Relaxed structures from a DFT study of Sn on Si's site at the C core of the basal 30° Shockley partial in SiC (P63mc)

They can include metastable forms and reference structures, such as a clean host or a free molecule. Learned potentials proposed many of the starting structures, and made any amorphous part.

The defect in the dipole's cell (C448Si447Sn, charge -1, net moment 1 μB), relaxed in r2SCAN:
896
Lattice="19.1785 -20.1684 -0.681 18.2296 20.1684 0.7312 0 0 12.3107" pbc="T T T"
Si 11.878 0.237 0.039
Si 20.821 -2.201 0.129
C 15.434 -0.337 0.066
C 17.264 -17.958 0.197
Si 20.828 -17.331 0.202
C 20.9 -5.355 0.24
Si 19.108 -4.731 0.226
C 19.059 -2.837 0.153
C 24.434 -2.801 0.182
Si 15.505 -2.228 0.183
Si 26.209 -2.137 0.195
C 15.549 -15.437 0.288
C 20.881 -15.441 0.254
Si 19.109 -14.809 0.263
C 19.138 -12.915 0.293
C 24.499 -12.926 0.317
Si 15.583 -12.292 0.327
Si 20.923 -12.29 0.294
C 15.593 -10.41 0.326
C 20.931 -10.399 0.304
Si 17.37 -9.776 0.303
Si 22.713 -9.763 0.325
C 17.367 -7.886 0.283
C 22.707 -7.862 0.318
Si 15.587 -7.27 0.298
Si 20.919 -7.246 0.283
C 15.574 -5.39 0.268
Si 13.793 -4.777 0.313
Si 24.474 -4.696 0.277
C 13.769 -2.898 0.275
C 13.804 -12.908 0.367
C 10.256 -10.396 0.432
C 26.286 -10.402 0.385
Si 12.036 -9.781 0.378
C 12.034 -7.904 0.358
Si 10.251 -7.298 0.423
Si 26.285 -7.211 0.392
C 10.247 -5.437 0.43
C 26.281 -5.299 0.358
Si 10.258 -2.346 0.377
Si 28.069 -9.767 0.451
C 28.066 -7.854 0.478
Si 8.479 -4.792 0.512
Si 29.895 -4.699 0.544
C 31.673 -5.35 0.598
C 8.483 -2.915 0.561
C 29.939 -2.801 0.605
C 3.209 -2.847 0.678
Si 4.986 -2.22 0.668
Si 31.753 -2.192 0.692
Si 8.649 0.228 0.656
C 5.034 -0.327 0.773
C 31.878 -0.298 0.84
Si 3.303 0.314 0.792
Si 35.416 0.32 0.844
Si 30.141 0.343 0.912
C 3.413 2.205 0.883
Si 7.047 2.783 0.949
C 8.843 2.109 1
C 30.2 2.241 1.027
Si 33.736 2.844 0.965
C 7.087 4.685 1
Si 5.301 5.337 0.969
Si 7.11 7.86 1.043
Si 28.479 2.97 1.143
Si 10.697 5.295 1.119
Si 32.015 5.372 1.072
C 10.689 7.214 1.123
C 12.501 4.689 1.241
C 28.489 4.825 1.165
Si 26.708 5.419 1.241
C 26.707 7.294 1.234
Si 12.471 7.855 1.203
Si 28.486 7.902 1.176
C 12.463 9.757 1.215
Si 24.925 10.396 1.234
C 24.926 12.275 1.234
Si 12.472 12.924 1.249
C 24.999 2.251 1.314
Si 12.531 2.789 1.321
C 23.182 4.752 1.321
Si 16.075 5.346 1.318
Si 21.403 5.371 1.34
C 16.052 7.246 1.279
C 21.383 7.263 1.309
Si 17.827 7.875 1.302
Si 23.152 7.895 1.286
C 17.817 9.765 1.293
C 23.148 9.774 1.27
Si 14.248 10.39 1.261
Si 19.596 10.398 1.295
C 14.252 12.292 1.283
C 19.602 12.291 1.305
Si 17.827 12.915 1.313
Si 23.157 12.907 1.278
C 17.851 14.804 1.346
C 23.17 14.788 1.313
Si 16.08 15.438 1.343
Si 21.407 15.43 1.347
Si 25.076 0.352 1.435
C 14.35 2.186 1.4
C 19.709 2.215 1.422
Si 17.917 2.834 1.417
Si 23.224 2.864 1.369
C 17.866 4.725 1.352
C 16.129 17.333 1.406
Si 17.919 17.963 1.426
C 23.348 -0.298 1.523
Si 19.812 0.319 1.53
C 17.995 19.859 1.506
C 12.733 -0.365 1.635
C 18.069 -0.324 1.569
Si 14.484 0.288 1.562
C 19.924 -17.959 1.727
Si 18.162 -17.33 1.744
C 16.403 -2.852 1.727
C 21.735 -2.824 1.69
Si 18.155 -2.212 1.68
Si 23.504 -2.182 1.686
C 18.211 -15.441 1.797
Si 16.443 -14.807 1.827
Si 21.789 -14.815 1.801
C 21.816 -12.916 1.831
Si 18.25 -12.292 1.837
C 18.26 -10.405 1.841
Si 20.038 -9.769 1.839
C 14.7 -7.893 1.846
C 20.032 -7.874 1.824
Si 18.249 -7.256 1.816
C 18.23 -5.369 1.778
C 23.584 -5.335 1.818
Si 16.444 -4.744 1.79
Si 21.785 -4.719 1.773
C 27.208 -2.721 1.815
Si 12.846 -2.252 1.791
C 16.469 -12.916 1.857
Si 12.922 -12.278 1.917
Si 23.605 -12.295 1.853
C 12.928 -10.403 1.909
C 23.609 -10.396 1.87
Si 14.704 -9.778 1.868
Si 25.393 -9.76 1.914
C 25.388 -7.847 1.92
Si 12.918 -7.28 1.885
Si 23.598 -7.231 1.861
C 12.908 -5.407 1.867
Si 11.131 -4.787 1.943
Si 27.191 -4.654 1.903
C 11.106 -2.904 1.941
Si 9.364 -9.776 1.982
C 9.362 -7.902 1.973
Si 7.589 -7.277 2.033
Si 28.965 -7.223 2.034
C 7.595 -5.405 2.06
C 28.976 -5.317 2.052
Si 5.837 -4.75 2.117
Si 7.65 -2.252 2.14
Si 29.051 -2.16 2.145
Si 32.581 -4.722 2.162
C 5.864 -2.861 2.178
C 32.63 -2.825 2.231
Si 2.346 -2.208 2.23
C 7.751 -0.363 2.226
Si 34.429 -2.202 2.271
C 2.41 -0.314 2.313
Si 0.661 0.318 2.329
Si 5.995 0.289 2.296
Si 27.636 0.549 2.348
C 34.516 -0.307 2.372
Si 32.76 0.328 2.406
Si 4.339 2.821 2.438
C 29.274 -0.294 2.456
C 6.114 2.179 2.455
C 32.842 2.218 2.499
C 4.389 4.715 2.492
Si 9.791 2.719 2.617
Si 31.09 2.86 2.568
C 9.792 4.647 2.624
C 31.123 4.748 2.617
Si 8.002 5.306 2.562
C 8.006 7.223 2.586
C 27.62 2.368 2.706
Si 29.368 5.417 2.696
C 29.375 7.292 2.706
Si 9.791 7.849 2.652
C 9.785 9.757 2.679
Si 11.568 10.394 2.744
Si 25.851 2.917 2.824
C 25.826 4.789 2.798
Si 13.392 5.327 2.789
Si 24.053 5.396 2.844
C 13.374 7.233 2.755
C 18.721 7.254 2.847
C 24.042 7.28 2.822
Si 15.153 7.865 2.806
Si 20.492 7.883 2.845
Si 25.816 7.902 2.78
C 15.143 9.76 2.805
C 20.485 9.769 2.832
C 25.814 9.774 2.764
Si 16.925 10.394 2.829
Si 22.261 10.402 2.814
C 11.568 12.303 2.772
C 16.931 12.291 2.846
C 22.266 12.289 2.82
Si 15.152 12.915 2.833
Si 20.495 12.915 2.846
C 11.63 2.157 2.856
C 22.359 2.229 2.927
Si 15.237 2.818 2.934
Si 20.578 2.847 2.947
C 15.19 4.712 2.857
C 20.528 4.735 2.889
Si 18.744 5.359 2.884
C 15.177 14.808 2.866
C 20.515 14.801 2.88
Si 18.749 15.436 2.895
C 26.056 -0.248 2.989
Si 22.451 0.334 3.042
C 17.04 2.204 2.965
C 18.791 17.329 2.955
C 15.402 -0.338 3.118
C 20.71 -0.313 3.085
Si 11.822 0.267 3.139
Si 17.15 0.306 3.08
C 19.059 -2.838 3.232
Si 20.82 -2.201 3.208
C 17.265 -17.958 3.273
Si 20.833 -17.334 3.278
C 20.884 -15.443 3.33
Si 19.111 -14.811 3.34
C 15.565 -5.382 3.343
C 20.9 -5.356 3.319
Si 19.108 -4.732 3.304
C 13.744 -2.873 3.329
C 24.451 -2.788 3.259
Si 15.491 -2.226 3.251
Si 26.237 -2.118 3.279
C 15.55 -15.436 3.365
C 13.805 -12.907 3.444
C 19.139 -12.916 3.37
C 24.498 -12.924 3.394
Si 15.584 -12.291 3.404
Si 20.924 -12.291 3.371
C 15.592 -10.408 3.402
C 20.931 -10.4 3.381
Si 17.369 -9.775 3.38
Si 22.713 -9.764 3.402
C 12.032 -7.899 3.435
C 17.363 -7.883 3.36
C 22.706 -7.863 3.395
Si 15.582 -7.265 3.375
Si 20.919 -7.246 3.361
C 26.284 -5.299 3.434
Si 13.782 -4.761 3.383
Si 24.48 -4.69 3.354
C 10.255 -10.393 3.51
C 26.286 -10.401 3.462
Si 12.035 -9.777 3.455
Si 28.069 -9.767 3.528
Si 10.254 -7.28 3.496
Si 26.285 -7.211 3.468
C 10.252 -5.41 3.504
Si 10.241 -2.308 3.531
C 10.236 -0.495 3.504
C 28.066 -7.853 3.554
Si 8.48 -4.781 3.596
Si 29.893 -4.7 3.627
C 31.672 -5.35 3.677
C 8.48 -2.912 3.656
C 29.935 -2.803 3.695
Si 5.005 -2.219 3.739
C 3.221 -2.844 3.751
Si 31.747 -2.188 3.777
C 5.082 -0.325 3.823
Si 8.645 0.256 3.841
C 31.858 -0.294 3.936
Si 3.33 0.311 3.855
Si 35.419 0.32 3.922
Si 30.101 0.351 4.007
C 3.422 2.202 3.957
Si 7.044 2.795 4.03
Si 33.737 2.845 4.042
Si 5.3 5.34 4.047
C 8.825 2.137 4.091
C 30.203 2.239 4.111
C 7.082 4.694 4.079
Si 32.016 5.372 4.149
Si 7.11 7.86 4.12
Si 28.473 2.926 4.23
C 28.484 4.801 4.246
Si 10.696 5.295 4.196
C 10.688 7.215 4.2
C 12.501 4.693 4.319
Si 26.711 5.414 4.32
C 26.708 7.292 4.312
Si 12.471 7.855 4.278
Si 28.486 7.905 4.254
C 12.463 9.757 4.291
C 23.149 9.775 4.347
Si 14.248 10.39 4.338
Si 24.926 10.4 4.31
C 24.929 12.28 4.31
Si 12.472 12.923 4.327
C 24.999 2.261 4.389
Si 12.532 2.793 4.402
Si 23.225 2.865 4.444
C 17.865 4.724 4.429
C 23.182 4.753 4.398
Si 16.074 5.346 4.396
Si 21.403 5.372 4.417
C 16.052 7.246 4.356
C 21.383 7.264 4.386
Si 17.826 7.875 4.379
Si 23.153 7.896 4.363
C 17.817 9.765 4.37
Si 19.596 10.398 4.372
C 14.252 12.292 4.361
C 19.602 12.291 4.383
Si 17.827 12.915 4.39
Si 23.159 12.911 4.355
C 17.851 14.804 4.423
C 23.175 14.793 4.388
Si 16.081 15.438 4.421
Si 21.412 15.433 4.423
Si 25.115 0.369 4.497
C 14.354 2.19 4.479
C 19.708 2.214 4.5
Si 17.916 2.833 4.495
C 16.13 17.333 4.483
Si 17.92 17.963 4.503
C 18.059 -0.324 4.637
C 23.367 -0.289 4.584
Si 14.499 0.29 4.639
Si 19.806 0.318 4.603
C 17.996 19.858 4.584
C 12.775 -0.361 4.688
C 19.928 -17.961 4.804
Si 18.164 -17.331 4.821
Si 21.786 -4.717 4.849
C 16.395 -2.851 4.797
C 21.739 -2.821 4.765
Si 18.15 -2.212 4.754
Si 23.508 -2.174 4.759
C 18.212 -15.441 4.874
Si 16.444 -14.808 4.904
Si 21.787 -14.813 4.879
C 16.469 -12.915 4.934
C 21.814 -12.914 4.908
Si 18.25 -12.292 4.914
Si 23.603 -12.293 4.93
C 18.259 -10.405 4.918
C 23.608 -10.395 4.947
Si 14.704 -9.777 4.945
Si 20.038 -9.77 4.916
C 14.701 -7.893 4.924
C 20.031 -7.874 4.902
Si 18.247 -7.255 4.893
Si 23.598 -7.23 4.936
C 12.913 -5.411 4.941
C 18.227 -5.368 4.854
C 23.585 -5.335 4.892
Si 16.44 -4.743 4.865
C 27.199 -2.731 4.897
Si 12.85 -2.246 4.868
Si 12.923 -12.276 4.993
C 12.927 -10.401 4.986
Si 25.392 -9.758 4.991
C 9.365 -7.891 5.048
C 25.388 -7.845 4.997
Si 12.921 -7.28 4.961
Si 11.14 -4.789 5.033
Si 27.189 -4.658 4.982
C 11.125 -2.93 5.05
Si 9.366 -9.77 5.058
Si 7.59 -7.273 5.11
Si 28.965 -7.225 5.112
C 7.595 -5.403 5.139
C 28.973 -5.321 5.13
Si 5.837 -4.749 5.196
Si 32.583 -4.724 5.239
Si 7.638 -2.238 5.227
Si 29.022 -2.148 5.224
C 5.861 -2.861 5.26
C 32.635 -2.828 5.306
Si 2.354 -2.208 5.305
Si 34.432 -2.202 5.348
C 7.691 -0.349 5.34
C 2.43 -0.313 5.383
C 34.523 -0.307 5.446
Si 0.671 0.317 5.402
Si 5.973 0.297 5.386
C 29.161 -0.263 5.517
Si 32.771 0.33 5.475
C 6.103 2.189 5.534
Si 4.335 2.827 5.516
C 32.845 2.219 5.576
Si 31.094 2.862 5.642
C 4.385 4.72 5.57
Si 7.999 5.312 5.641
Si 9.789 2.729 5.695
C 9.791 4.656 5.704
C 31.124 4.749 5.693
C 8.005 7.227 5.665
Si 9.79 7.853 5.729
C 27.59 2.371 5.779
Si 29.37 5.419 5.765
C 13.375 7.241 5.83
C 29.376 7.294 5.78
C 9.785 9.76 5.756
C 25.816 9.777 5.84
Si 11.568 10.394 5.822
C 11.63 2.156 5.93
Si 25.837 2.928 5.899
C 15.189 4.715 5.936
C 25.821 4.796 5.878
Si 13.393 5.339 5.863
Si 24.05 5.4 5.922
C 18.721 7.254 5.924
C 24.041 7.283 5.899
Si 15.153 7.868 5.883
Si 20.493 7.884 5.923
Si 25.817 7.904 5.856
C 15.144 9.761 5.883
C 20.485 9.77 5.909
Si 16.925 10.394 5.907
Si 22.262 10.403 5.891
C 11.569 12.302 5.85
C 16.931 12.291 5.923
C 22.267 12.291 5.896
Si 15.153 12.915 5.91
Si 20.496 12.916 5.923
C 15.178 14.807 5.943
C 25.949 -0.285 6.046
C 17.04 2.205 6.044
C 22.362 2.229 6.004
Si 15.234 2.82 6.014
Si 20.579 2.846 6.024
C 20.528 4.735 5.967
Si 18.744 5.359 5.961
C 20.517 14.802 5.956
Si 18.75 15.437 5.972
C 18.796 17.331 6.031
Si 22.46 0.334 6.11
Si 27.59 0.553 6.142
C 15.425 -0.337 6.191
C 20.713 -0.313 6.159
Si 11.821 0.251 6.177
Si 17.159 0.308 6.156
C 19.058 -2.836 6.306
C 24.434 -2.801 6.338
Si 15.495 -2.227 6.328
Si 20.82 -2.201 6.283
C 17.265 -17.958 6.351
Si 20.832 -17.334 6.356
C 15.549 -15.437 6.443
C 20.883 -15.442 6.408
Si 19.111 -14.811 6.418
C 19.139 -12.915 6.448
Si 20.923 -12.29 6.449
C 17.364 -7.885 6.438
Si 20.919 -7.245 6.438
C 15.569 -5.387 6.422
C 20.9 -5.355 6.395
Si 19.107 -4.731 6.38
Si 24.474 -4.696 6.432
C 13.755 -2.893 6.398
Si 26.209 -2.138 6.351
C 13.804 -12.907 6.521
C 24.495 -12.92 6.472
Si 15.583 -12.29 6.481
Si 26.285 -12.302 6.515
C 15.592 -10.407 6.48
C 20.931 -10.399 6.458
C 26.285 -10.397 6.539
Si 12.035 -9.775 6.533
Si 17.369 -9.775 6.458
Si 22.713 -9.762 6.479
C 12.033 -7.896 6.513
C 22.707 -7.861 6.472
Si 15.584 -7.266 6.453
Si 26.285 -7.211 6.547
C 26.281 -5.299 6.514
Si 13.787 -4.768 6.455
C 10.256 -10.394 6.586
Si 28.069 -9.765 6.606
C 28.066 -7.853 6.632
Si 10.255 -7.277 6.578
C 10.253 -5.405 6.591
Si 10.242 -2.274 6.613
C 10.249 -0.469 6.612
Si 8.481 -4.777 6.673
Si 29.895 -4.699 6.7
C 8.482 -2.906 6.735
C 31.672 -5.35 6.754
C 3.219 -2.844 6.831
C 29.939 -2.801 6.76
Si 5.003 -2.219 6.819
Si 31.752 -2.192 6.848
C 5.079 -0.325 6.916
Si 3.328 0.312 6.939
Si 8.656 0.266 6.904
C 31.878 -0.298 6.995
Si 35.418 0.32 6.998
C 3.421 2.204 7.036
Si 30.141 0.343 7.067
Si 7.036 2.802 7.105
Si 33.737 2.844 7.12
Si 5.295 5.344 7.124
C 8.816 2.154 7.168
C 30.2 2.241 7.182
C 7.075 4.701 7.157
Si 32.015 5.372 7.227
Si 28.479 2.97 7.298
C 28.489 4.825 7.32
Si 10.69 5.309 7.273
C 10.687 7.224 7.278
Si 28.487 7.903 7.33
C 12.5 4.714 7.389
Si 26.709 5.419 7.397
C 16.051 7.247 7.434
C 26.707 7.295 7.389
Si 12.471 7.857 7.356
Si 23.152 7.896 7.441
C 12.464 9.759 7.369
C 17.817 9.765 7.448
C 23.148 9.774 7.424
Si 14.248 10.391 7.416
Si 19.596 10.399 7.45
Si 24.925 10.398 7.387
C 14.253 12.293 7.439
C 24.927 12.277 7.384
Si 12.472 12.924 7.404
Si 23.159 12.91 7.432
C 24.999 2.251 7.47
Si 12.521 2.821 7.462
Si 23.224 2.864 7.524
C 17.865 4.725 7.507
C 23.182 4.752 7.476
Si 16.074 5.348 7.474
Si 21.403 5.371 7.495
C 21.383 7.263 7.464
Si 17.826 7.875 7.457
C 19.602 12.292 7.46
Si 17.827 12.915 7.467
C 17.851 14.805 7.5
C 23.174 14.792 7.465
Si 16.081 15.438 7.498
Si 21.411 15.433 7.501
Si 25.075 0.352 7.591
C 14.345 2.191 7.559
C 19.709 2.215 7.577
Si 17.917 2.834 7.572
C 16.13 17.333 7.56
Si 17.92 17.963 7.579
C 12.84 -0.42 7.657
C 18.063 -0.323 7.716
C 23.346 -0.298 7.678
Si 14.52 0.289 7.707
Si 19.809 0.319 7.681
C 17.997 19.859 7.658
C 21.734 -2.824 7.845
Si 18.152 -2.212 7.831
Si 23.503 -2.182 7.841
C 19.926 -17.959 7.881
Si 18.163 -17.33 7.898
C 18.229 -5.369 7.931
Si 16.443 -4.743 7.942
Si 21.784 -4.719 7.928
C 16.399 -2.851 7.874
Si 12.863 -2.264 7.933
C 18.211 -15.441 7.952
Si 16.444 -14.807 7.981
Si 21.787 -14.813 7.957
C 16.469 -12.916 8.011
C 21.814 -12.914 7.986
Si 18.25 -12.292 7.991
Si 23.602 -12.292 8.009
C 18.26 -10.405 7.995
C 23.608 -10.394 8.026
Si 14.703 -9.777 8.023
Si 20.038 -9.769 7.994
C 14.699 -7.891 8.002
C 20.032 -7.874 7.979
Si 12.918 -7.275 8.04
Si 18.249 -7.256 7.97
Si 23.598 -7.23 8.016
C 12.907 -5.398 8.021
C 23.583 -5.335 7.973
C 27.207 -2.721 7.971
Si 12.923 -12.278 8.071
C 12.928 -10.402 8.063
Si 9.364 -9.776 8.133
Si 25.392 -9.758 8.07
C 9.361 -7.902 8.121
C 25.388 -7.846 8.076
Si 11.129 -4.774 8.124
Si 27.191 -4.654 8.059
Si 7.587 -7.281 8.184
Si 28.965 -7.223 8.19
C 7.591 -5.412 8.211
C 28.975 -5.317 8.207
C 11.101 -2.881 8.167
Si 5.835 -4.751 8.274
Si 32.581 -4.722 8.317
C 5.86 -2.86 8.34
Si 7.645 -2.255 8.307
Si 29.051 -2.16 8.3
C 32.63 -2.825 8.386
Si 2.347 -2.208 8.381
Si 34.43 -2.202 8.426
C 7.741 -0.36 8.435
C 2.416 -0.313 8.457
C 34.517 -0.307 8.525
Si 0.664 0.318 8.478
Si 5.987 0.292 8.473
Si 27.635 0.549 8.503
C 29.273 -0.294 8.612
Si 32.76 0.328 8.56
C 6.106 2.185 8.613
Si 4.333 2.825 8.595
C 4.385 4.719 8.648
C 32.842 2.218 8.654
Si 31.09 2.86 8.723
Si 7.985 5.33 8.718
C 7.998 7.239 8.742
Si 9.747 2.783 8.768
C 9.767 4.689 8.783
C 31.123 4.748 8.771
Si 9.788 7.855 8.808
C 9.785 9.762 8.835
C 27.619 2.368 8.861
Si 13.393 5.337 8.944
Si 29.368 5.417 8.851
C 13.374 7.24 8.911
C 29.375 7.292 8.861
Si 25.816 7.902 8.934
C 25.814 9.775 8.918
Si 11.568 10.395 8.9
C 11.569 12.303 8.928
C 11.578 2.326 8.995
Si 25.851 2.917 8.98
C 15.189 4.714 9.014
C 20.527 4.735 9.044
C 25.826 4.789 8.953
Si 18.744 5.359 9.039
Si 24.053 5.396 8.999
C 18.72 7.255 9.002
C 24.042 7.28 8.977
Si 15.153 7.868 8.962
Si 20.492 7.883 9
C 15.144 9.762 8.961
C 20.485 9.769 8.987
Si 16.925 10.394 8.985
Si 22.261 10.402 8.968
C 16.931 12.292 9.001
C 22.267 12.29 8.973
Si 15.152 12.916 8.988
Si 20.495 12.915 9
C 15.177 14.808 9.021
C 20.515 14.801 9.033
Si 18.749 15.436 9.049
C 26.055 -0.248 9.144
C 17.041 2.205 9.121
C 22.359 2.229 9.082
Si 15.235 2.819 9.089
Si 20.578 2.846 9.102
C 18.792 17.33 9.108
C 20.706 -0.313 9.24
Si 17.16 0.308 9.238
Si 22.449 0.334 9.197
C 15.425 -0.337 9.277
Sn 11.678 0.216 9.307
C 17.265 -17.958 9.428
Si 20.828 -17.332 9.434
C 19.056 -2.837 9.385
C 24.45 -2.788 9.414
Si 15.501 -2.226 9.406
Si 20.817 -2.2 9.362
Si 26.237 -2.118 9.435
C 15.55 -15.436 9.52
C 20.881 -15.441 9.487
Si 19.109 -14.81 9.496
C 19.138 -12.915 9.526
Si 20.922 -12.29 9.527
C 20.931 -10.399 9.536
Si 17.37 -9.776 9.535
C 17.366 -7.885 9.515
Si 15.586 -7.267 9.53
Si 20.919 -7.246 9.516
C 15.572 -5.386 9.499
C 20.899 -5.355 9.474
Si 13.791 -4.768 9.537
Si 19.107 -4.731 9.459
Si 24.48 -4.69 9.509
C 13.761 -2.881 9.482
C 13.805 -12.907 9.599
C 24.495 -12.92 9.55
Si 15.584 -12.292 9.558
C 15.593 -10.41 9.556
C 26.285 -10.398 9.62
Si 12.036 -9.78 9.609
Si 22.713 -9.763 9.558
C 12.034 -7.903 9.59
C 22.706 -7.862 9.551
Si 10.251 -7.297 9.649
Si 26.285 -7.21 9.624
C 26.283 -5.298 9.59
C 10.255 -10.395 9.664
Si 28.069 -9.765 9.684
C 28.066 -7.853 9.71
C 10.245 -5.435 9.663
C 31.672 -5.35 9.832
Si 8.466 -4.81 9.753
Si 29.894 -4.7 9.782
C 8.447 -2.95 9.823
Si 10.203 -2.369 9.803
C 3.21 -2.846 9.907
C 29.935 -2.803 9.85
Si 4.989 -2.22 9.896
Si 31.747 -2.188 9.932
C 5.049 -0.325 9.981
Si 3.309 0.313 10.009
C 31.858 -0.294 10.091
Si 8.528 0.252 10.058
Si 35.419 0.32 10.075
C 3.415 2.205 10.113
Si 30.101 0.351 10.162
C 8.805 2.138 10.246
Si 7.025 2.805 10.188
Si 33.737 2.845 10.196
C 7.074 4.701 10.236
Si 5.293 5.345 10.204
C 30.203 2.239 10.266
Si 32.016 5.372 10.304
Si 7.106 7.866 10.277
Si 28.473 2.927 10.385
C 28.484 4.801 10.401
Si 10.693 5.308 10.352
C 10.688 7.223 10.357
Si 12.472 7.857 10.436
Si 28.485 7.904 10.408
C 12.464 9.759 10.448
C 10.062 -0.614 10.473
C 24.999 2.26 10.544
C 12.505 4.715 10.482
Si 26.711 5.413 10.475
C 16.051 7.247 10.512
C 21.383 7.264 10.541
C 26.708 7.292 10.467
Si 17.826 7.875 10.534
Si 23.152 7.895 10.518
C 17.817 9.765 10.526
C 23.148 9.774 10.502
Si 14.248 10.391 10.494
Si 19.596 10.398 10.527
Si 24.925 10.397 10.465
C 14.253 12.293 10.516
C 19.603 12.292 10.538
C 24.927 12.276 10.463
Si 12.472 12.924 10.482
Si 17.828 12.915 10.545
Si 23.158 12.908 10.509
C 23.17 14.789 10.541
C 14.347 2.184 10.63
Si 12.529 2.823 10.555
Si 23.224 2.865 10.599
C 17.865 4.725 10.585
C 23.181 4.752 10.553
Si 16.074 5.347 10.551
Si 21.403 5.372 10.572
C 17.851 14.804 10.578
Si 16.081 15.438 10.576
Si 21.408 15.431 10.578
C 16.13 17.333 10.637
C 23.366 -0.29 10.739
Si 25.114 0.369 10.651
C 19.709 2.214 10.656
Si 17.917 2.834 10.65
Si 17.92 17.963 10.657
C 17.997 19.859 10.736
C 18.061 -0.323 10.8
Si 14.538 0.28 10.809
Si 19.807 0.318 10.762
C 21.737 -2.821 10.92
Si 18.152 -2.212 10.912
Si 23.507 -2.175 10.914
C 19.924 -17.959 10.96
Si 18.162 -17.33 10.977
C 18.211 -15.44 11.03
Si 21.784 -14.81 11.036
Si 18.249 -7.256 11.048
C 18.229 -5.369 11.01
C 23.584 -5.335 11.048
Si 16.443 -4.744 11.022
Si 21.786 -4.717 11.004
C 16.398 -2.851 10.957
Si 12.89 -2.297 11.048
C 12.892 -0.439 10.978
Si 16.443 -14.807 11.06
C 16.468 -12.915 11.09
C 21.813 -12.913 11.065
Si 12.923 -12.278 11.148
Si 18.249 -12.292 11.07
Si 23.603 -12.293 11.088
C 12.929 -10.404 11.141
C 18.259 -10.405 11.073
C 23.608 -10.395 11.104
Si 14.708 -9.783 11.101
Si 20.038 -9.77 11.072
Si 25.392 -9.758 11.149
C 14.709 -7.903 11.079
C 20.032 -7.874 11.057
Si 12.932 -7.296 11.117
Si 23.598 -7.23 11.092
C 12.934 -5.434 11.1
Si 27.189 -4.658 11.137
C 27.199 -2.731 11.052
Si 9.363 -9.778 11.213
C 9.361 -7.904 11.202
C 25.388 -7.845 11.154
Si 11.156 -4.857 11.188
C 11.173 -3.035 11.209
Si 7.586 -7.285 11.267
Si 28.965 -7.224 11.268
C 7.585 -5.417 11.298
C 28.973 -5.321 11.286
Si 5.826 -4.758 11.353
Si 32.583 -4.724 11.394
C 5.833 -2.873 11.419
Si 7.595 -2.254 11.383
Si 29.022 -2.148 11.379
C 32.635 -2.828 11.461
Si 2.346 -2.209 11.461
Si 34.432 -2.202 11.503
C 7.572 -0.358 11.52
C 2.416 -0.313 11.54
C 34.524 -0.307 11.601
Si 0.662 0.318 11.558
Si 5.898 0.304 11.56
Si 32.772 0.33 11.629
C 29.162 -0.263 11.672
C 6.088 2.192 11.693
C 32.846 2.219 11.731
Si 4.324 2.833 11.675
C 4.38 4.724 11.727
Si 9.793 2.728 11.844
Si 31.094 2.862 11.797
C 31.124 4.749 11.848
Si 8 5.309 11.795
C 8.006 7.225 11.819
C 27.591 2.371 11.934
C 9.794 4.651 11.857
Si 29.37 5.419 11.92
C 29.376 7.293 11.935
Si 9.791 7.852 11.887
C 9.785 9.76 11.913
C 25.821 4.796 12.033
Si 13.395 5.338 12.027
C 13.376 7.24 11.992
Si 15.154 7.868 12.04
Si 25.816 7.901 12.011
C 15.144 9.762 12.039
C 25.813 9.774 11.996
Si 11.568 10.394 11.978
Si 22.262 10.401 12.046
C 11.569 12.302 12.006
C 10.224 -0.544 12.115
C 11.637 2.141 12.079
Si 25.837 2.928 12.054
C 15.19 4.713 12.092
C 20.529 4.735 12.122
Si 18.745 5.359 12.117
Si 24.049 5.399 12.077
C 18.721 7.254 12.08
C 24.04 7.282 12.055
Si 20.492 7.883 12.078
C 20.485 9.769 12.065
Si 16.925 10.394 12.062
C 16.932 12.291 12.079
C 22.267 12.289 12.052
Si 15.153 12.915 12.066
Si 20.495 12.915 12.078
C 15.178 14.807 12.098
C 20.515 14.801 12.112
Si 18.748 15.436 12.128
C 25.949 -0.285 12.2
C 17.04 2.205 12.199
C 22.362 2.229 12.16
Si 15.234 2.818 12.166
Si 20.58 2.846 12.18
C 18.791 17.33 12.187
C 20.715 -0.312 12.316
Si 17.164 0.307 12.328
Si 22.461 0.334 12.266
Si 27.59 0.553 12.297
